Relaxed structures from a DFT study of the aqueous cleavage of the B-O bond of B(OH)2-OSi(OH)3 (a cluster model of borosilicate glass) by OH⁻ with N(CH3)4⁺; 3 further explicit waters, its parts already together

They can include metastable forms and fragments. Learned potentials proposed many of the starting structures.

The reactants' complex (1 B, 4 C, 24 H, 1 N, 10 O and 1 Si atoms, singlet), relaxed in B3LYP-D4 in a continuum of water:
41
pbc="F F F"
O 1.447 -1.475 -0.831
Si 0.064 -1.628 0.042
O 0.054 -2.796 1.131
O -1.092 -1.718 -1.12
O -0.166 -0.179 0.857
B -0.336 0.036 2.201
O -0.507 1.312 2.686
O -0.345 -0.992 3.109
O -2.164 -4.135 1.563
C 0.042 4.085 -2.23
N 0.037 2.736 -1.578
C 1.118 2.677 -0.54
C -1.296 2.498 -0.931
C 0.283 1.679 -2.613
O 3.682 -1.714 0.721
O -3.517 -2.497 -0.138
O 2.337 -3.61 2.142
H -2.374 -4.033 2.503
H 1.446 -3.354 1.745
H -2.004 -1.947 -0.811
H 2.289 -1.495 -0.312
H -0.208 -1.837 2.606
H -0.486 1.976 1.981
H -0.75 4.11 -2.987
H -0.141 4.844 -1.46
H 1.022 4.243 -2.697
H 1.095 1.686 -0.075
H 2.081 2.853 -1.032
H 0.922 3.455 0.208
H -1.456 3.276 -0.175
H -2.071 2.551 -1.704
H -1.28 1.509 -0.463
H -0.518 1.73 -3.361
H 0.285 0.702 -2.12
H 1.256 1.871 -3.081
H -1.294 -3.642 1.429
H 3.831 -0.955 1.305
H -3.958 -1.792 0.359
H -3.14 -3.105 0.551
H 3.295 -2.418 1.305
H 2.518 -4.504 1.817

The products' complex (1 B, 4 C, 24 H, 1 N, 10 O and 1 Si atoms, singlet), relaxed in B3LYP-D4 in a continuum of water:
41
pbc="F F F"
O 2.52 -3.55 1.075
Si 1.406 -2.413 0.589
O 2.088 -1.025 0.207
O 0.513 -3.074 -0.621
O 0.357 -2.332 1.87
B 1.071 1.843 -1.509
O 1.258 0.501 -1.678
O 0.528 2.515 -2.589
O 4.651 -0.942 -0.541
C -3.668 0.321 1.333
N -2.401 0.698 0.626
C -1.985 -0.416 -0.286
C -2.629 1.943 -0.177
C -1.32 0.946 1.635
O 1.377 2.549 -0.378
O 2.283 1.096 1.709
O -0.026 -1.587 -2.855
H 3.315 -3.634 0.528
H 3.223 1.241 1.89
H 0.32 -2.534 -1.427
H 3.691 -0.985 -0.273
H 0.417 3.462 -2.419
H 1.591 -0.053 -0.892
H -4.444 0.137 0.581
H -3.96 1.148 1.99
H -3.481 -0.587 1.919
H -1.049 -0.131 -0.776
H -1.84 -1.32 0.314
H -2.776 -0.571 -1.03
H -3.428 1.748 -0.902
H -1.699 2.199 -0.696
H -2.92 2.75 0.506
H -0.404 1.221 1.103
H -1.164 0.027 2.21
H -1.64 1.762 2.294
H 0.709 -1.979 2.7
H 1.738 2.019 0.381
H 2.24 0.221 1.212
H 0.487 -1.898 -3.615
H 0.413 -0.749 -2.571
H 4.64 -0.565 -1.433

An intermediate (1 B, 4 C, 24 H, 1 N, 10 O and 1 Si atoms, singlet), relaxed in B3LYP-D4 in a continuum of water:
41
pbc="F F F"
O -0.627 1.597 -2.244
Si -1.065 0.006 -2.208
O -0.251 -0.846 -3.355
O -2.657 -0.073 -2.585
O -0.719 -0.497 -0.722
B -0.546 -1.801 -0.074
O -1.226 -2.909 -0.795
O 0.914 -2.062 0
O 2.153 -1.591 -2.33
C 2.161 1.475 0.086
N 1.548 1.899 1.387
C 1.582 0.752 2.352
C 0.125 2.315 1.159
C 2.322 3.051 1.954
O -3.794 -2.158 -1.295
O -1.165 -1.686 1.26
O -3.735 -0.843 1.164
H -0.723 2.066 -3.084
H 0.667 -1.121 -3.098
H -3.16 -0.834 -2.186
H -0.74 -3.151 -1.595
H 1.091 -2.94 0.364
H 2.485 -2.426 -2.692
H 2.135 2.327 -0.604
H 1.578 0.641 -0.316
H 3.196 1.167 0.274
H 1.008 -0.078 1.926
H 2.627 0.457 2.505
H 1.135 1.081 3.298
H -0.308 2.613 2.121
H 0.118 3.158 0.458
H -0.418 1.464 0.734
H 2.286 3.88 1.238
H 1.861 3.346 2.904
H 3.358 2.729 2.115
H -3.969 -1.712 -0.434
H -2.898 -2.558 -1.148
H -1.104 -2.52 1.745
H -2.793 -1.151 1.256
H 1.755 -1.827 -1.445
H -4.206 -1.24 1.911

A reactant or product on its own (4 C, 19 H, 1 N and 4 O atoms, singlet), relaxed in B3LYP-D4 in a continuum of water:
28
pbc="F F F"
C 1.536 -2.128 1.275
N 1.163 -0.774 0.752
C 0.219 -0.925 -0.404
C 0.499 0.015 1.84
C 2.398 -0.056 0.297
O -2.131 1.657 -1.597
O -3.054 0.619 0.616
O -1.927 -0.413 -3.168
O 0.102 2.89 -1.049
H 2.022 -2.691 0.47
H 0.621 -2.639 1.6
H 2.222 -1.999 2.12
H -0.04 0.072 -0.773
H -0.679 -1.446 -0.054
H 0.719 -1.506 -1.187
H 0.224 0.998 1.439
H -0.396 -0.527 2.167
H 1.205 0.125 2.672
H 2.107 0.93 -0.083
H 3.076 0.046 1.152
H 2.87 -0.648 -0.497
H -0.776 2.417 -1.254
H -2.778 2.292 -1.938
H -2.303 0.614 1.227
H -2.692 1.037 -0.238
H -2.027 0.398 -2.559
H -2.421 -1.117 -2.724
H 0.241 2.756 -0.101
